Computed properties of Zn3InPAs2 (P-6m2)

The formula and the starting structure were drawn at random, so another structure may well be more stable.

We optimised the atoms and lattice with plane-wave PBE in VASP, keeping the symmetry. For comparison we relaxed it with the machine-learned potential PET-OMat-S.

Computing times, on virtual CPUs of a shared server
Method | k-points | One run
PBE (VASP) | 11×11×4 | 2.7 min on 1 CPU
PET-OMat-S | n/a | under 1 s on 1 CPU
One run is the wall time to compute the 7-atom cell from scratch, at fixed geometry with those k-points, plus any analysis of its bands, orbitals and charges, which differs between methods.

A machine-learned potential finds that this structure, once disturbed, distorts and gains at least 53 meV per atom. The density of states is a broadened average over interpolated bands, and can be 20% or more from the value at the Fermi level itself. The formation energy's elemental references include orthorhombic P.

Property | Method and value
Formation energy (eV/atom) | PBE gives −0.061, PET-OMat-S gives −0.078
Volume per atom (Å³) | PBE gives 21.57, PET-OMat-S gives 21.51
Density of states at E_F (states/eV per atom) | PBE gives 0.44

It has no band gap in PBE.

At 0 K, PET-OMat-S finds it unstable, with imaginary vibration at the zone centre (down to 28i cm⁻¹).

Hexagonal, P-6m2 (No. 187), with a = 3.992 Å, c = 10.942 Å
P 1f (2/3, 1/3, 1/2)
Zn 2i (2/3, 1/3, 0.2785), 1d (1/3, 2/3, 1/2)
As 2h (1/3, 2/3, 0.1777)
In 1a (0, 0, 0)